Relaxed structures: amorphous SiO2/HfO2 with an oxide layer of 50% La and 50% Tc

Each slab has the added oxide between SiO2 below and HfO2 above. Learned potentials melted, quenched and relaxed it. DFT then relaxed only its middle, for up to 12 steps.

A slab (Hf24La4O116Si24Tc4), relaxed in r2SCAN:
172
Lattice="10.5 0 0 0 10.5 0 0 0 31" pbc="T T F"
O 3.967 4.629 5.135
O 3.258 1.998 5.37
O 1.226 3.705 5.426
O 4.621 7.228 5.468
Si 2.859 3.557 5.73
O 6.643 5.344 5.798
Si 5.016 5.669 5.882
O 6.356 9.007 6.132
O 9.648 1.973 6.198
O 9.304 4.615 6.178
O 8.404 7.239 6.236
O 3.869 9.921 6.187
Si 10.417 3.417 6.409
Si 4.815 8.59 6.402
O 8.76 9.915 6.359
Si 3.644 0.997 6.617
Si 8.084 5.656 6.563
Si 7.81 8.662 6.764
Si 8.967 0.831 7.147
O 5.014 1.647 7.205
O 2.965 3.715 7.341
O 4.716 5.544 7.46
O 7.546 1.38 7.705
O 2.458 1.23 7.759
O 0.539 3.223 7.927
O 4.599 8.04 7.931
O 2.336 6.853 8.115
O 8.011 5.58 8.191
Si 2.073 2.758 8.293
O 9.85 0.458 8.441
Si 6.07 1.26 8.352
Si 3.93 6.607 8.357
O 7.625 8.585 8.397
O 5.637 10.237 8.721
O 10.43 6.488 8.915
O 0.984 8.976 9.007
Si 1.228 7.383 9.177
Si 9.042 5.801 9.397
O 5.883 2.268 9.618
Si 6.846 9.449 9.564
Si 0.204 10.238 9.606
O 2.328 3.004 9.822
O 4.065 6.289 9.967
O 9.211 4.351 10.073
O 7.606 0.25 10.239
O 1.323 0.659 10.248
O 8.506 6.856 10.45
O 3.812 1.044 10.703
O 1.742 7.155 10.74
Si 2.345 1.699 10.805
O 6.59 8.5 10.851
Si 5.048 2.059 10.986
O 9.815 9.911 10.958
O 9.543 2.038 11.08
Si 8.768 0.615 11.328
Si 3.111 6.394 11.276
O 4.44 3.461 11.53
Si 9.119 3.57 11.478
Si 7.414 7.26 11.569
O 2.479 5.042 11.953
O 6.376 6.115 11.969
O 7.601 3.329 12.107
O 5.829 1.394 12.223
O 2.062 2.4 12.22
Si 3.121 3.624 12.492
O 9.787 4.506 12.609
O 3.684 7.176 12.581
O 8.19 0.817 12.848
O 8.399 7.362 12.888
Si 7.076 2.033 13.024
La 0.132 6.515 13.266
O 3.385 0.077 13.413
La 7.179 5.328 13.846
O 3.474 3.545 14.011
Si 3.781 6.814 14.195
O 6.69 2.716 14.411
O 4.926 5.805 14.661
O 2.288 6.385 14.693
O 4.091 8.341 14.877
Tc 3.439 10.039 14.985
O 7.12 7.53 15.313
O 10.254 5.837 15.372
O 9.556 8.781 15.457
O 1.866 9.991 15.518
La 4.698 3.433 15.781
O 4.388 0.673 15.906
O 9.354 3.128 16.128
O 6.969 4.726 16.323
Tc 8.178 8.373 16.343
O 2.299 3.905 16.457
Hf 1.337 5.633 16.479
O 7.416 9.753 16.961
Tc 8.054 3.583 17.094
O 2.282 7.334 17.196
O 7.084 2.195 17.416
O 5.126 7.831 17.546
O 8.635 7.24 17.644
O 4.189 2.971 18.127
O 3.332 9.622 18.163
Hf 2.176 3.055 18.325
Tc 3.618 7.796 18.295
O 1.603 1.207 18.488
O 8.66 4.392 18.488
O 1.093 4.949 18.479
La 5.32 0.927 18.821
O 3.739 6.185 19.067
O 6.349 5.494 19.365
Hf 7.974 6.494 19.418
Hf 1.937 10.264 19.861
O 6.258 2.899 19.989
O 7.17 8.152 20.029
O 0.375 9.022 20.014
O 10.425 3.046 20.123
O 3.267 8.415 20.097
O 2.8 3.72 20.211
Hf 4.87 4.454 20.188
O 3.627 0.954 20.403
Hf 0.756 4.803 20.508
O 9.63 6.178 20.579
O 6.185 0.406 20.881
O 1.341 0.956 21.47
O 1.6 6.371 21.462
O 8.507 0.834 21.647
O 4.555 5.792 21.573
Hf 0.04 7.891 21.595
Hf 6.901 9.227 21.63
Hf 6.915 2.177 21.725
Hf 10.093 2.004 21.788
Hf 2.979 2.266 21.77
Hf 3.414 7.356 21.841
O 4.907 3.136 22.101
O 8.509 3.369 22.223
O 1.362 3.506 22.26
O 5.062 8.656 22.257
O 8.729 8.651 22.264
O 1.715 8.756 22.302
O 3.295 2.198 23.896
O 6.792 2.2 23.894
O 10.291 2.198 23.891
O 3.295 7.448 23.895
O 6.788 7.449 23.896
O 10.293 7.447 23.892
O 3.296 4.725 24.087
O 6.79 4.726 24.089
O 10.295 4.723 24.087
O 3.296 9.975 24.088
O 6.791 9.977 24.086
O 10.293 9.975 24.087
Hf 1.545 3.609 24.375
Hf 5.043 3.608 24.379
Hf 8.542 3.61 24.376
Hf 1.543 8.861 24.373
Hf 5.043 8.858 24.377
Hf 8.542 8.861 24.376
Hf 3.296 0.944 25.479
Hf 6.794 0.946 25.478
Hf 10.294 0.948 25.476
Hf 3.295 6.195 25.478
Hf 6.792 6.194 25.48
Hf 10.294 6.195 25.475
O 1.54 2.241 25.849
O 1.54 7.489 25.845
O 8.545 7.486 25.846
O 5.047 2.239 25.854
O 8.545 2.239 25.851
O 1.546 5.047 25.902
O 5.042 5.045 25.91
O 8.543 5.045 25.902
O 5.043 7.488 25.852
O 1.546 10.299 25.9
O 5.044 10.296 25.905
O 8.542 10.297 25.902

A slab (Hf24La4O116Si24Tc4), relaxed in r2SCAN:
172
Lattice="10.5 0 0 0 10.5 0 0 0 31" pbc="T T F"
O 2.502 4.258 5.108
O 5.231 5.897 5.33
O 10.445 3.09 5.526
Si 3.899 4.96 5.757
O 7.493 2.953 5.952
O 7.966 6.501 5.987
Si 1.437 3.488 6.121
O 4.702 3.563 6.085
Si 9.06 3.06 6.467
Si 6.396 6.218 6.474
O 0.376 6.528 6.5
O 3.147 6.063 6.73
O 2.119 2.193 6.785
Si 6.14 3.351 6.834
Si 9.309 6.097 6.87
O 9.16 4.525 7.111
O 5.918 7.503 7.33
O 6.425 4.864 7.411
Si 1.668 5.991 7.42
O 9.197 1.808 7.5
O 1.319 4.409 7.481
O 5.834 2.175 7.904
O 3.481 0.656 8.15
O 5.696 10.062 8.068
Si 2.323 1.757 8.337
O 9.209 6.753 8.318
Si 6.169 8.598 8.489
Si 5.029 0.92 8.568
O 7.749 8.847 8.681
O 0.892 1.212 8.859
O 1.892 6.64 8.9
Si 9.854 1.72 8.982
Si 8.774 7.84 9.433
O 2.924 2.691 9.555
O 9.954 3.189 9.643
O 3.911 5.288 9.805
O 5.229 8.144 9.778
O 9.368 0.653 10.114
O 5.074 1.311 10.147
O 9.988 8.638 10.13
Si 2.448 5.916 10.191
O 6.587 4.838 10.524
O 7.913 7.121 10.603
O 1.358 4.857 10.701
Si 3.921 2.262 10.809
Si 10.494 4.017 10.914
Si 5.033 5.045 10.966
Si 10.172 10.007 11.008
O 2.767 7.204 11.099
Si 4.287 7.829 11.091
O 9.274 5.03 11.195
Si 7.794 5.655 11.243
O 1.272 10.125 11.318
O 4.522 3.594 11.548
O 3.924 9.283 11.742
O 5.038 6.496 11.783
O 3.157 1.337 11.886
Si 2.683 10.302 12.134
O 0.259 3.078 12.221
O 9.371 9.949 12.427
O 7.288 1.059 12.798
O 7.439 5.671 12.831
Si 0.306 3.675 13.74
O 1.12 5.102 13.678
O 2.47 10.141 13.726
Tc 8.23 0.126 13.811
Si 8.501 5.483 14
O 9.578 6.67 14.044
O 1.399 7.773 13.987
O 9.232 4.053 14.101
O 7.463 9.152 14.068
O 10.052 0.863 14.372
O 5.788 3.281 14.357
Si 0.65 6.446 14.481
Si 2.007 9.048 14.82
O 0.975 2.821 14.915
O 7.8 0.898 15.391
O 7.624 5.685 15.404
O 4.806 1.127 15.763
Tc 5.239 2.762 15.85
O 3.126 8.436 15.802
O 0.865 9.69 15.811
Tc 0.202 1.132 16.062
O 0.729 6.154 16.071
O 3.875 3.689 16.304
O 8.884 8.139 16.571
O 1.727 1.47 16.723
O 9.722 2.551 16.743
Tc 8.097 6.691 16.834
O 6.54 3.007 17.078
La 1.48 4.111 17.223
O 9.692 0.233 17.376
La 4.675 9.324 17.365
Hf 7.995 1.438 17.477
O 6.575 6.985 17.537
La 1.498 7.963 17.786
O 6.538 0.203 17.857
O 9.021 5.71 17.878
O 2.778 10.343 17.904
O 2.736 5.65 18.151
La 6.232 4.909 19.362
O 3.144 8.394 19.392
O 5.558 8.691 19.433
O 8.167 1.333 19.492
O 0.617 6.688 19.587
O 0.939 1.345 19.651
O 4.249 3.629 19.714
O 8.306 3.872 19.675
O 0.993 4.107 19.719
O 0.786 9.304 19.719
O 8.256 9.289 19.8
Hf 2.569 0.044 19.899
O 4.543 0.707 19.927
Hf 6.458 10.402 19.973
Hf 9.814 0.136 20.129
Hf 2.895 5.251 20.157
O 7.847 6.429 20.201
Hf 9.675 5.383 20.254
O 4.746 6.202 20.417
Hf 4.351 8.036 21.045
Hf 4.538 2.408 21.297
Hf 1.036 2.688 21.266
Hf 8.021 2.688 21.312
Hf 1.004 7.912 21.283
Hf 8.152 8.006 21.348
O 6.424 1.392 21.423
O 2.703 1.509 21.441
O 2.599 6.735 21.5
O 9.752 1.526 21.57
O 6.295 3.916 21.643
O 9.818 6.778 21.732
O 6.293 9.053 21.734
O 2.725 9.325 21.701
O 2.71 3.988 21.778
O 9.786 4.054 21.782
O 9.8 9.33 21.779
O 1.013 2.851 23.412
O 4.51 2.851 23.413
O 8.012 2.853 23.412
O 1.014 8.101 23.414
O 4.511 8.101 23.415
O 8.015 8.102 23.415
O 1.017 0.127 23.608
O 4.516 0.127 23.609
O 8.017 0.128 23.606
O 1.018 5.378 23.609
O 4.517 5.377 23.609
O 8.018 5.38 23.606
Hf 2.767 4.263 23.898
Hf 6.267 4.264 23.896
Hf 9.767 4.265 23.896
Hf 2.766 9.513 23.9
Hf 6.266 9.515 23.898
Hf 9.766 9.514 23.899
Hf 1.017 1.6 24.997
Hf 4.517 1.6 24.997
Hf 8.018 1.6 24.995
Hf 1.019 6.849 24.999
Hf 4.519 6.848 24.999
Hf 8.018 6.849 24.998
O 2.767 0.451 25.423
O 6.268 0.452 25.422
O 9.767 0.452 25.422
O 2.763 2.893 25.372
O 6.264 2.894 25.368
O 9.764 2.894 25.368
O 2.769 5.701 25.424
O 6.269 5.702 25.422
O 9.768 5.702 25.422
O 2.764 8.143 25.374
O 6.264 8.143 25.37
O 9.767 8.144 25.372

A slab (Hf24La4O116Si24Tc4), relaxed in r2SCAN:
172
Lattice="10.5 0 0 0 10.5 0 0 0 31" pbc="T T F"
O 4.016 4.548 5.336
O 9.2 5.596 5.408
O 5.059 8.904 5.417
O 6.581 5.103 5.542
O 1.372 5.433 5.455
O 3.246 7.139 5.515
O 7.426 7.683 5.581
O 5.934 2.507 5.699
O 7.062 10.428 5.654
O 8.515 2.015 5.803
O 2.529 9.743 5.794
Si 2.9 5.617 5.923
O 0.161 3.307 5.976
Si 5.436 4.038 6.007
Si 7.759 6.128 5.99
O 0.315 0.647 6.105
Si 0.003 4.905 6.129
Si 3.629 8.592 6.087
Si 6.535 8.962 6.082
Si 7.073 1.446 6.233
Si 9.963 1.967 6.505
Si 1.467 10.311 6.878
O 2.956 5.472 7.548
O 5.168 4.098 7.622
O 7.894 6.068 7.601
O 0.84 8.974 7.597
O 10.377 5.223 7.728
O 3.792 8.636 7.723
O 6.391 8.9 7.721
O 7.075 1.338 7.852
O 2.117 0.875 7.952
O 9.82 1.981 8.125
O 5.305 6.587 8.082
Si 4.356 5.309 8.347
O 4.625 1.343 8.431
Si 5.158 8.145 8.464
Si 9.157 5.873 8.581
O 9.64 7.347 9.02
Si 0.006 8.7 8.979
Si 3.206 1.095 9.148
Si 6.095 1.671 9.068
O 9.537 9.997 9.088
Si 9.783 1.052 9.445
O 6.504 3.121 9.702
O 8.551 4.972 9.798
O 4.017 5.246 9.899
O 4.983 8.321 10.049
O 3.019 2.423 10.082
O 3.349 10.373 10.208
O 6.176 0.611 10.283
O 0.969 8.612 10.259
O 0.61 1.193 10.388
O 8.601 1.518 10.417
Si 7.362 4.188 10.597
Si 4.129 9.234 11.085
O 6.224 5.133 11.236
Si 4.621 5.271 11.406
Si 3.335 2.56 11.672
Si 1.318 8.619 11.839
Si 5.853 0.726 11.863
O 8.066 3.501 11.895
O 2.951 8.544 11.922
Si 0.748 1.101 12.016
Si 8.462 1.945 11.975
O 4.722 1.855 12.108
O 3.607 4.108 12.072
O 5.172 9.806 12.204
O 4.33 6.452 12.41
O 2.044 1.974 12.469
O 0.877 10.063 12.466
O 7.231 1.1 12.633
O 9.89 1.704 12.694
O 0.856 7.37 12.706
O 8.7 9.403 13.636
La 2.527 6.192 13.666
O 0.671 4.644 14.681
O 3.666 4.314 15.019
O 5.295 2.014 15.217
Tc 8.594 9.743 15.261
O 8.829 0.923 15.458
O 6.972 9.285 15.754
O 2.951 7.262 15.885
O 9.88 8.779 16.005
Tc 4.397 3.164 16.095
O 8.877 3.88 16.083
Tc 10.479 4.511 16.238
O 10.027 6.102 16.761
O 0.322 2.737 16.929
O 3.123 2.344 17.009
O 2.538 9.603 17.131
O 5.442 3.986 17.167
O 1.546 4.705 17.417
Tc 3.096 8.046 17.404
O 4.84 8.34 17.494
O 8.522 10.043 17.829
La 8.81 2.013 17.907
Hf 6.638 9.387 17.937
O 1.276 7.613 18.046
O 7.813 7.493 18.077
Hf 9.76 8.259 18.091
O 5.792 0.674 18.348
Hf 1.698 2.695 18.529
O 3.381 6.528 18.622
O 0.344 1.221 19.017
O 8.096 3.882 19.086
Hf 1.384 5.813 19.167
Hf 7.877 5.866 19.305
O 9.914 6.484 19.437
O 0.35 3.954 19.588
O 2.999 1.625 19.715
O 6.011 5.256 19.748
O 2.877 4.193 19.815
O 10.106 9.184 19.795
O 3.301 9.312 19.763
O 6.25 9.262 19.886
Hf 4.601 0.343 19.971
Hf 4.263 5.711 20.379
Hf 10.442 0.436 20.828
O 1.989 6.91 20.847
O 8.99 1.837 20.927
O 7.747 7.008 20.96
La 6.758 3.186 21.157
O 4.875 1.875 21.279
Hf 10.231 3.475 21.44
Hf 3.039 2.884 21.492
O 4.754 7.289 21.452
Hf 3.036 8.52 21.515
O 1.163 1.934 21.555
La 9.997 7.627 21.619
Hf 6.563 8.453 21.638
O 4.571 4.387 21.898
O 8.546 4.509 21.926
O 1.262 9.581 21.944
O 4.767 9.773 21.947
O 1.412 4.417 22.029
O 8.338 9.47 22.001
O 3.08 0.894 23.605
O 6.583 0.892 23.603
O 10.08 0.893 23.608
O 3.081 6.141 23.594
O 6.583 6.143 23.593
O 10.082 6.141 23.592
O 3.082 3.613 23.793
O 6.579 3.614 23.794
O 10.08 3.614 23.794
O 3.081 8.867 23.798
O 6.58 8.866 23.797
O 10.081 8.866 23.798
Hf 1.331 4.728 24.075
Hf 4.831 4.727 24.077
Hf 8.33 4.728 24.075
Hf 1.331 9.981 24.09
Hf 4.832 9.979 24.088
Hf 8.331 9.98 24.089
Hf 3.081 2.144 25.188
Hf 6.58 2.142 25.187
Hf 10.079 2.146 25.189
Hf 3.081 7.389 25.18
Hf 6.58 7.389 25.18
Hf 10.08 7.388 25.18
O 1.33 6.093 25.55
O 8.333 6.094 25.55
O 1.332 0.847 25.565
O 4.835 0.845 25.562
O 8.329 0.847 25.564
O 1.331 3.289 25.604
O 4.829 3.287 25.608
O 8.329 3.289 25.606
O 4.832 6.093 25.55
O 1.331 8.533 25.609
O 4.829 8.533 25.61
O 8.329 8.534 25.608

A slab (Hf24La4O116Si24Tc4), relaxed in r2SCAN:
172
Lattice="10.5 0 0 0 10.5 0 0 0 31" pbc="T T F"
O 4.233 2.712 5.238
O 6.726 3.791 5.168
O 1.91 1.123 5.627
O 9.252 4.657 5.664
O 4.84 5.424 5.832
Si 5.255 3.833 5.853
O 0.233 6.815 5.981
O 0.331 9.541 6.003
Si 3.357 1.663 6.154
Si 7.985 3.82 6.196
O 4.16 0.255 6.382
O 8.288 2.269 6.514
O 8.543 8.26 6.456
Si 10.364 5.351 6.619
Si 10.164 8.204 6.616
Si 1.011 0.326 6.729
O 1.026 4.237 6.762
O 6.202 9.382 6.856
O 4.175 7.852 6.988
Si 4.406 6.244 7.197
Si 4.647 9.438 7.235
O 10.489 1.35 7.434
O 2.946 2.609 7.435
O 5.408 3.419 7.45
Si 7.622 9.087 7.509
O 7.623 4.59 7.586
O 3.037 5.492 7.588
Si 8.918 1.454 7.752
Si 2.288 4.052 7.763
O 8.337 10.475 7.846
O 1.908 10.267 7.953
O 9.9 5.67 8.152
O 10.433 8.205 8.23
Si 6.268 4.406 8.439
O 5.475 5.844 8.406
O 4.267 9.809 8.776
O 7.386 8.302 8.895
O 8.599 2.178 9.15
Si 10.288 6.881 9.157
Si 2.849 10.392 9.266
O 2.096 4.005 9.406
O 6.946 4.075 9.856
O 3.479 1.244 9.981
O 6.209 1.612 10.045
O 0.997 6.605 10.15
O 8.971 6.934 10.249
Si 7.503 2.602 10.267
O 4.646 4.136 10.381
Si 7.492 7.617 10.351
O 2.087 9.587 10.407
Si 3.032 4.247 10.693
O 6.17 6.644 10.719
Si 4.901 1.07 10.791
Si 5.1 5.534 11.231
O 3.392 5.795 11.339
O 5.185 10.065 11.29
O 7.462 8.743 11.52
O 7.932 2.712 11.787
O 2.486 3.331 11.931
Si 1.943 9.632 12.02
O 4.603 1.913 12.195
La 1.139 6.73 12.361
O 0.587 8.931 12.45
Si 6.354 9.594 12.359
O 2.211 0.654 12.512
O 3.051 8.502 12.56
O 5.622 5.108 12.71
Si 3.05 2.036 12.796
O 6.878 0.381 13.146
O 5.596 8.588 13.376
La 6.705 2.508 13.607
O 0.336 4.587 13.725
Si 4.076 8.353 13.857
O 4.088 6.747 14.21
Si 5.294 5.627 14.269
O 3.116 2.123 14.374
O 8.502 8.934 14.571
O 8.867 2.829 14.742
O 0.192 7.24 14.7
O 4.62 4.26 14.86
O 6.656 5.935 15.036
O 3.498 9.329 14.964
Tc 10.197 3.852 15.145
Tc 9.785 8.448 15.525
La 2.406 0.556 15.902
O 0.91 2.941 15.926
O 0.293 9.808 15.901
O 9.622 5.086 16.163
Hf 4.49 3.856 16.791
O 6.344 8.549 16.871
O 6.379 3.504 16.96
O 9.137 7.754 16.974
O 4.839 5.957 17.065
La 7.307 5.995 17.299
O 3.693 2.125 17.372
O 6.57 0.716 17.515
O 2.425 7.183 17.491
O 4.188 10.142 17.5
O 9.242 1.543 17.86
Tc 5.864 9.705 18.026
Hf 7.573 2.424 18.327
O 8.456 4.199 18.426
Tc 3.73 6.655 18.391
O 3.464 4.628 18.485
O 1.666 0.632 18.742
O 4.724 8.008 18.668
Hf 3.519 1.049 19.061
O 7.039 9.273 19.342
Hf 10.273 1.056 19.504
O 9.825 9.647 19.527
O 5.812 2.881 19.727
O 0.384 3.154 19.741
O 5.616 5.783 19.717
O 8.244 6.479 19.725
O 0.286 6.279 19.848
O 4.929 10.258 19.823
Hf 9.532 4.688 20.032
O 3.056 6.586 20.076
O 8.279 1.907 20.256
Hf 4.317 4.273 20.342
Hf 9.533 7.98 20.386
O 3.236 2.387 20.493
Hf 6.816 6.284 21.276
Hf 6.343 9.568 21.338
Hf 1.485 2.883 21.438
O 8.052 4.524 21.39
Hf 1.557 6.216 21.448
Hf 6.9 2.742 21.457
O 0.377 1.238 21.612
O 2.799 4.579 21.625
O 7.928 8.196 21.556
O 5.416 7.913 21.829
O 5.926 1 21.924
O 5.595 4.458 21.923
O 0.272 4.6 21.874
O 0.36 7.846 21.877
O 1.524 2.764 23.54
O 6.774 2.767 23.539
O 1.522 6.255 23.541
O 6.773 6.257 23.541
O 1.52 9.755 23.537
O 6.77 9.76 23.535
O 4.247 2.757 23.739
O 9.495 2.759 23.733
O 4.244 6.255 23.74
O 9.495 6.257 23.737
O 4.242 9.753 23.733
O 9.493 9.759 23.727
Hf 0.108 1.008 24.019
Hf 5.356 1.005 24.021
Hf 0.111 4.508 24.023
Hf 5.361 4.507 24.027
Hf 0.107 8.007 24.02
Hf 5.356 8.005 24.023
Hf 2.772 2.754 25.127
Hf 8.023 2.756 25.123
Hf 2.771 6.252 25.128
Hf 8.022 6.257 25.126
Hf 2.77 9.751 25.124
Hf 8.021 9.757 25.119
O 1.474 1.009 25.493
O 3.915 0.999 25.546
O 6.725 1.011 25.492
O 9.167 1.005 25.544
O 1.478 4.507 25.501
O 6.728 4.51 25.502
O 9.17 4.506 25.547
O 1.474 8.004 25.496
O 6.726 8.012 25.494
O 9.167 8.011 25.545
O 3.92 4.503 25.553
O 3.915 8.005 25.551

A slab (Hf24La4O116Si24Tc4), relaxed in r2SCAN:
172
Lattice="10.5 0 0 0 10.5 0 0 0 32" pbc="T T F"
O 2.177 1.953 5.477
O 4.917 3.121 5.739
O 10.025 1.533 5.895
O 7.594 2.522 5.991
O 1.139 9.95 5.997
O 7.888 10.375 6.124
Si 3.613 2.255 6.25
Si 1.027 1.058 6.255
O 4.228 0.771 6.423
Si 8.544 1.323 6.539
O 7.317 7.693 6.521
Si 6.32 3.353 6.576
O 6.665 4.953 6.583
O 0.892 7.412 6.735
O 9.104 5.886 6.856
O 3.289 8.769 6.875
Si 1.653 8.799 7.044
O 0.946 4.78 7.077
Si 7.343 9.203 7.124
Si 7.544 6.204 7.163
Si 0.102 6.146 7.385
Si 4.272 9.977 7.393
O 3.107 3.1 7.55
O 5.803 9.532 7.515
O 1.308 1.248 7.86
O 6.145 2.661 8.054
Si 2.081 4.221 8.085
O 8.712 1.345 8.184
O 3.034 5.487 8.44
O 8.376 9.32 8.404
O 1.35 9.315 8.585
O 7.179 6.339 8.742
O 3.615 0.023 8.778
Si 2.012 0.276 8.972
O 10.498 6.438 8.965
Si 8.544 0.18 9.308
O 1.287 4.097 9.507
Si 6.339 2.162 9.612
O 4.813 7.267 9.713
O 7.092 0.728 9.842
Si 3.677 6.051 9.783
Si 6.041 6.154 9.871
O 4.897 4.943 10.013
Si 0.91 5.593 10.114
O 1.716 1.062 10.345
O 4.962 1.776 10.426
O 7.18 3.34 10.374
O 9.49 0.011 10.579
O 2.313 6.339 10.612
O 6.91 5.89 11.195
O 0.168 5.27 11.474
O 5.191 9.632 11.5
Si 7.113 4.345 11.641
Si 4.853 0.71 11.659
Si 1.846 1.088 11.965
Si 9.624 0.272 12.215
O 3.352 0.662 12.25
O 9.196 7.104 12.418
O 0.729 0.075 12.505
O 8.489 4.431 12.495
O 4.389 7.195 12.612
O 9.123 1.69 12.719
O 6.014 3.873 12.693
Si 9.657 5.59 12.66
Si 5.331 8.554 12.695
O 6.859 8.126 12.768
O 5.809 1.245 12.861
O 1.636 2.463 12.912
O 8.916 9.624 13.077
Si 8.359 8.15 13.333
Si 5.584 2.642 13.645
O 3.985 2.892 13.793
O 10.103 5.293 14.17
O 4.784 8.884 14.205
O 2.825 5.986 14.266
Tc 4.099 7.053 14.533
La 8.899 2.956 14.592
Tc 2.361 2.617 14.676
O 5.429 6.004 14.835
O 8.484 7.703 14.866
O 6.42 2.669 15.005
O 2.466 1.016 15.062
O 2.602 8.166 15.4
O 0.847 3.166 15.474
Hf 9.293 6.207 15.927
O 3.213 3.559 15.984
O 8.103 4.672 15.998
O 8.607 1.184 16.528
O 4.502 7.453 16.47
La 5.656 4.321 16.722
O 0.567 5.935 16.813
O 6.283 10.13 16.839
Tc 2.974 8.562 17.116
O 3.128 10.218 17.077
Hf 1.722 4.317 17.434
Tc 7.265 0.825 17.543
O 8.864 7.159 17.705
O 6.444 2.286 17.95
O 1.465 8.214 17.886
O 3.266 5.308 18.105
O 6.638 5.391 18.324
O 2.079 2.631 18.442
La 6.577 7.615 18.405
O 4.059 8.308 18.637
Hf 10.47 6.831 18.902
O 7.791 0.133 19.017
O 0.422 4.732 18.975
O 4.187 0.846 19.552
O 4.692 3.794 20.003
Hf 3.135 2.444 20.056
Hf 3.646 5.531 20.148
O 1.951 6.78 20.217
O 9.863 8.286 20.167
Hf 3.984 9.593 20.215
O 5.503 6.568 20.308
O 9.254 5.86 20.389
O 5.996 9.222 20.453
La 7.069 4.192 20.577
O 2.046 9.419 20.7
O 2.251 4.16 20.866
Hf 0.206 4.397 20.977
O 9.238 0.474 21.073
O 9.168 3.197 21.322
Hf 7.346 0.128 21.382
O 1.937 1.579 21.498
O 6.185 1.774 21.484
Hf 0.537 10.456 21.565
Hf 9.228 7.397 21.879
Hf 5.805 7.574 22.02
Hf 2.134 7.658 22.026
O 4.017 8.61 22.064
O 7.367 6.016 22.21
O 3.821 6.073 22.2
O 7.612 8.65 22.201
O 0.437 6.016 22.256
O 0.382 8.665 22.538
O 3.97 3.444 23.061
O 0.49 3.486 23.06
O 7.389 3.452 23.165
O 7.573 0.834 23.332
O 0.352 0.935 23.357
O 3.944 0.978 23.395
Hf 2.278 2.395 23.526
Hf 5.633 2.353 23.504
Hf 9.172 2.521 23.518
O 2.175 6.877 23.972
O 5.677 6.876 23.967
O 9.19 6.873 23.971
Hf 0.447 5.339 24.171
Hf 3.947 5.343 24.169
Hf 7.452 5.34 24.169
O 2.18 9.447 24.649
O 5.686 9.449 24.637
O 9.196 4.35 24.676
O 2.196 4.354 24.668
O 5.697 4.356 24.666
O 9.18 9.443 24.652
Hf 0.426 0.046 25.196
Hf 3.927 0.048 25.186
Hf 7.428 0.048 25.198
O 2.186 1.384 25.351
O 5.684 1.384 25.353
O 9.187 1.38 25.369
Hf 2.183 7.779 25.778
Hf 5.684 7.784 25.773
Hf 9.186 7.776 25.779
O 0.437 6.525 25.916
O 3.937 6.529 25.91
O 7.437 6.531 25.907
O 0.432 8.966 26.498
O 3.939 8.97 26.489
O 7.426 8.969 26.498
